Relaxed structures from a DFT study of the etch step (*NH)3SiF + CH3F(g) → (*NH)2SiF2 + *NH(CH3) (CH3F breaking the Si-N back bond; NH in place of three of the site's O neighbours) on α-cristobalite SiO2(101) with 4.9 single silanols per nm²

They can include metastable forms and reference structures, such as a clean host or a free molecule. Learned potentials proposed many of the starting structures, and made any amorphous part.

A slab (CF2H21N3O60Si32), relaxed in r2SCAN+rVV10 with the first 40 atoms held:
119
Lattice="12.8567 0 0 -2.0524 12.6918 0 0 0 25" pbc="T T F"
H 7.08 2.814 6
H 3.353 5.987 6
H -0.375 9.16 6
H 8.755 12.333 6
H 1.73 0.184 6.474
H 10.859 3.357 6.474
H 7.132 6.53 6.474
H 3.405 9.703 6.474
O 5.86 1.102 7.332
O 2.133 4.275 7.332
O 11.262 7.448 7.332
O 7.535 10.621 7.332
Si 6.589 2.542 7.355
Si 2.862 5.715 7.355
Si -0.866 8.888 7.355
Si 8.264 12.061 7.355
Si 2.254 0.295 7.843
O 9.267 0.518 7.774
Si 11.383 3.467 7.843
O 5.539 3.691 7.774
Si 7.656 6.64 7.843
O 1.812 6.864 7.774
Si 3.929 9.813 7.843
O 10.941 10.037 7.774
O 0 2.816 7.898
O 9.129 5.989 7.898
O 5.402 9.162 7.898
O 1.675 12.335 7.898
Si 5.232 0.017 8.345
O 2.383 1.84 8.29
Si 1.505 3.19 8.345
O 11.512 5.013 8.29
Si 10.634 6.363 8.345
O 7.785 8.186 8.29
Si 6.907 9.536 8.345
O 4.058 11.358 8.29
O 7.806 2.577 8.414
O 4.078 5.75 8.414
O 0.351 8.923 8.414
O 9.481 12.096 8.414
Si 5.375 4.892 8.849
Si 10.772 11.239 8.846
Si 9.104 1.717 8.854
O 10.409 2.669 8.863
O 6.678 5.846 8.863
Si 1.645 8.058 8.851
O 2.949 9.018 8.866
O -0.771 12.182 8.865
O 1.607 3.928 9.773
O 10.697 7.045 9.804
O 6.941 10.127 9.85
O 5.263 0.567 9.876
O 5.188 4.295 10.341
O 1.436 7.427 10.323
O 10.473 10.702 10.335
O 8.904 1.156 10.367
H 5.385 11.922 10.955
O 0.42 2.111 11.127
O 9.095 5.508 11.149
Si 0.998 3.612 11.219
Si 10.022 6.83 11.246
Si 4.579 0.382 11.342
Si 6.343 9.883 11.335
O 5.568 8.456 11.362
O 1.803 11.629 11.399
O 3.542 1.617 11.536
O -0.16 4.671 11.577
O 9.103 8.086 11.628
N 5.329 11.203 11.669
O 11.091 0.866 11.784
Si 9.614 1.524 11.792
O -0.344 10.138 11.82
Si 11.086 10.871 11.819
Si 5.723 4.457 11.859
Si 1.916 7.585 11.858
O 9.728 3.127 11.974
O 7.214 3.849 12.025
O 3.414 7.004 12.043
Si 12.611 1.129 12.225
Si 8.733 4.372 12.24
O -1.515 12.417 12.219
O 2.161 3.726 12.341
O 5.788 6.003 12.299
O 1.951 9.13 12.283
O 11.177 6.68 12.364
Si 4.945 7.382 12.392
Si 1.124 10.51 12.367
O 7.495 9.907 12.468
N 5.689 0.45 12.66
Si 3.383 2.732 12.703
Si -0.385 5.79 12.729
H 6.193 1.326 12.767
O 4.751 3.592 12.829
O 0.916 6.746 12.817
Si 8.869 9.141 12.836
O 10.083 10.203 12.887
N 8.766 0.899 13.132
Si 4.56 11.763 13.062
H 7.06 12.668 13.366
F 3.532 10.639 13.544
O -0.159 1.851 13.691
O 8.877 4.958 13.745
O 5.135 8.033 13.868
O 0.935 11.08 13.881
H 0.71 1.789 14.115
O 2.95 2.03 14.109
O -0.735 5.053 14.135
H 9.77 5.124 14.075
H 7.958 2.514 14.238
H -0.5 4.118 14.195
H 3.381 1.195 14.317
O 8.803 8.445 14.29
C 8.682 1.709 14.363
F 5.386 11.802 14.417
H 8.089 7.825 14.457
H 1.696 10.948 14.45
H 4.578 7.739 14.589
H 9.637 2.161 14.652
H 8.341 1.079 15.18

A slab (CF2H21N3O60Si32), relaxed in r2SCAN+rVV10 with the first 40 atoms held:
119
Lattice="12.8567 0 0 -2.0524 12.6918 0 0 0 25" pbc="T T F"
H 7.08 2.814 6
H 3.353 5.987 6
H -0.375 9.16 6
H 8.755 12.333 6
H 1.73 0.184 6.474
H 10.859 3.357 6.474
H 7.132 6.53 6.474
H 3.405 9.703 6.474
O 5.86 1.102 7.332
O 2.133 4.275 7.332
O 11.262 7.448 7.332
O 7.535 10.621 7.332
Si 6.589 2.542 7.355
Si 2.862 5.715 7.355
Si -0.866 8.888 7.355
Si 8.264 12.061 7.355
Si 2.254 0.295 7.843
O 9.267 0.518 7.774
Si 11.383 3.467 7.843
O 5.539 3.691 7.774
Si 7.656 6.64 7.843
O 1.812 6.864 7.774
Si 3.929 9.813 7.843
O 10.941 10.037 7.774
O 0 2.816 7.898
O 9.129 5.989 7.898
O 5.402 9.162 7.898
O 1.675 12.335 7.898
Si 5.232 0.017 8.345
O 2.383 1.84 8.29
Si 1.505 3.19 8.345
O 11.512 5.013 8.29
Si 10.634 6.363 8.345
O 7.785 8.186 8.29
Si 6.907 9.536 8.345
O 4.058 11.358 8.29
O 7.806 2.577 8.414
O 4.078 5.75 8.414
O 0.351 8.923 8.414
O 9.481 12.096 8.414
Si 5.377 4.893 8.849
Si 10.77 11.237 8.85
Si 9.104 1.718 8.854
O 10.41 2.668 8.864
O 6.678 5.848 8.861
Si 1.647 8.057 8.854
O 2.948 9.021 8.865
O -0.772 12.181 8.866
O 1.588 3.918 9.779
O 10.718 7.057 9.794
O 6.936 10.138 9.845
O 5.249 0.568 9.877
O 5.206 4.294 10.342
O 1.457 7.42 10.326
O 10.461 10.702 10.339
O 8.898 1.169 10.372
H 5.404 11.99 10.949
O 9.095 5.514 11.112
O 0.401 2.119 11.17
Si 0.981 3.623 11.232
Si 10.014 6.841 11.216
Si 4.549 0.409 11.339
Si 6.307 9.917 11.319
O 5.514 8.504 11.358
O 1.741 11.673 11.406
O 3.54 1.669 11.522
O -0.172 4.694 11.581
O 9.073 8.091 11.565
N 5.321 11.258 11.647
O 11.067 0.876 11.811
Si 9.597 1.544 11.8
Si 11.045 10.858 11.837
Si 5.727 4.496 11.86
Si 1.918 7.61 11.869
O -0.379 10.14 11.855
O 9.727 3.147 11.978
O 7.22 3.896 12.065
O 3.411 7.045 12.098
Si 8.747 4.403 12.232
O 1.932 9.164 12.247
O -1.566 12.403 12.249
Si 12.587 1.13 12.258
O 5.805 6.051 12.253
O 2.145 3.754 12.35
O 11.152 6.718 12.356
Si 4.946 7.416 12.423
Si 1.096 10.531 12.374
O 7.46 9.931 12.46
N 5.656 0.473 12.661
Si 3.381 2.773 12.703
Si -0.404 5.828 12.717
H 6.159 1.349 12.769
O 4.744 3.641 12.828
O 0.894 6.779 12.814
Si 8.806 9.11 12.792
O 10.033 10.16 12.888
Si 4.537 11.791 13.043
N 8.729 0.943 13.138
H 9.063 0.019 13.381
F 3.531 10.642 13.499
O -0.179 1.835 13.73
O 8.985 5.043 13.714
O 5.074 7.972 13.936
O 0.934 11.081 13.897
H 9.896 4.994 14.043
O 2.961 2.058 14.106
O -0.802 5.104 14.124
H 0.69 1.767 14.152
H 7.942 2.584 14.219
H 8.831 7.394 14.238
O 8.538 8.31 14.177
H 3.429 1.246 14.328
H -0.451 4.218 14.268
H 5.959 8.124 14.285
C 8.638 1.758 14.363
F 5.361 11.825 14.402
H 1.685 10.9 14.467
H 9.6 2.177 14.678
H 8.255 1.141 15.172

A slab (CF2H21N3O60Si32), relaxed in r2SCAN+rVV10 with the first 40 atoms held:
119
Lattice="12.8567 0 0 -2.0524 12.6918 0 0 0 25" pbc="T T F"
H 7.08 2.814 6
H 3.353 5.987 6
H -0.375 9.16 6
H 8.755 12.333 6
H 1.73 0.184 6.474
H 10.859 3.357 6.474
H 7.132 6.53 6.474
H 3.405 9.703 6.474
O 5.86 1.102 7.332
O 2.133 4.275 7.332
O 11.262 7.448 7.332
O 7.535 10.621 7.332
Si 6.589 2.542 7.355
Si 2.862 5.715 7.355
Si -0.866 8.888 7.355
Si 8.264 12.061 7.355
Si 2.254 0.294 7.843
O 9.266 0.518 7.774
Si 11.383 3.467 7.843
O 5.539 3.691 7.774
Si 7.656 6.64 7.843
O 1.812 6.864 7.774
Si 3.929 9.813 7.843
O 10.942 10.037 7.774
O 0 2.816 7.898
O 9.129 5.989 7.898
O 5.402 9.162 7.898
O 1.675 12.335 7.898
Si 5.232 0.017 8.345
O 2.383 1.84 8.29
Si 1.505 3.19 8.345
O 11.512 5.013 8.29
Si 10.634 6.363 8.345
O 7.785 8.186 8.29
Si 6.907 9.536 8.345
O 4.058 11.358 8.29
O 7.806 2.577 8.414
O 4.078 5.75 8.414
O 0.351 8.923 8.414
O 9.48 12.096 8.414
Si 5.376 4.893 8.85
Si 9.104 1.718 8.854
O 10.41 2.668 8.865
O 6.678 5.848 8.861
Si 1.647 8.057 8.855
O 2.948 9.02 8.865
Si 10.77 11.237 8.85
O -0.772 12.181 8.866
O 1.591 3.919 9.778
O 10.716 7.056 9.794
O 6.936 10.138 9.845
O 5.25 0.568 9.877
O 5.206 4.294 10.343
O 1.456 7.422 10.328
O 10.461 10.705 10.341
O 8.896 1.169 10.371
H 5.399 11.99 10.946
O 9.09 5.519 11.114
O 0.4 2.121 11.166
Si 0.981 3.624 11.23
Si 10.013 6.843 11.217
Si 4.549 0.409 11.339
Si 6.305 9.918 11.318
O 5.512 8.505 11.357
O 1.741 11.673 11.404
O 3.54 1.669 11.522
O -0.173 4.696 11.576
O 9.076 8.095 11.566
N 5.321 11.259 11.646
O 11.065 0.88 11.81
Si 9.594 1.547 11.799
Si 11.042 10.864 11.84
Si 5.725 4.497 11.862
Si 1.915 7.611 11.871
O -0.382 10.146 11.861
O 9.724 3.15 11.973
O 7.218 3.898 12.07
O 3.409 7.048 12.103
Si 8.745 4.406 12.234
Si 12.584 1.136 12.256
O 5.801 6.052 12.254
O 1.927 9.165 12.251
O -1.569 12.409 12.252
O 2.143 3.754 12.35
O 11.151 6.716 12.358
Si 4.945 7.419 12.424
Si 1.095 10.534 12.375
O 7.456 9.931 12.46
N 5.655 0.473 12.661
Si 3.379 2.773 12.703
Si -0.405 5.825 12.717
H 6.156 1.349 12.774
O 4.742 3.642 12.829
O 0.892 6.778 12.815
Si 8.804 9.113 12.793
O 10.029 10.166 12.89
Si 4.537 11.791 13.043
N 8.726 0.946 13.136
H 9.059 0.02 13.376
F 3.532 10.642 13.5
O -0.184 1.848 13.726
O 8.988 5.04 13.717
O 5.076 7.976 13.936
O 0.936 11.088 13.898
H 9.902 4.995 14.04
O 2.957 2.056 14.104
O -0.802 5.093 14.12
H 0.683 1.779 14.15
H 7.949 2.586 14.226
H -0.463 4.199 14.249
H 8.832 7.399 14.242
O 8.535 8.313 14.178
H 3.417 1.238 14.323
H 5.962 8.129 14.282
C 8.644 1.757 14.364
F 5.364 11.824 14.4
H 1.695 10.917 14.461
H 9.608 2.173 14.676
H 8.262 1.138 15.173
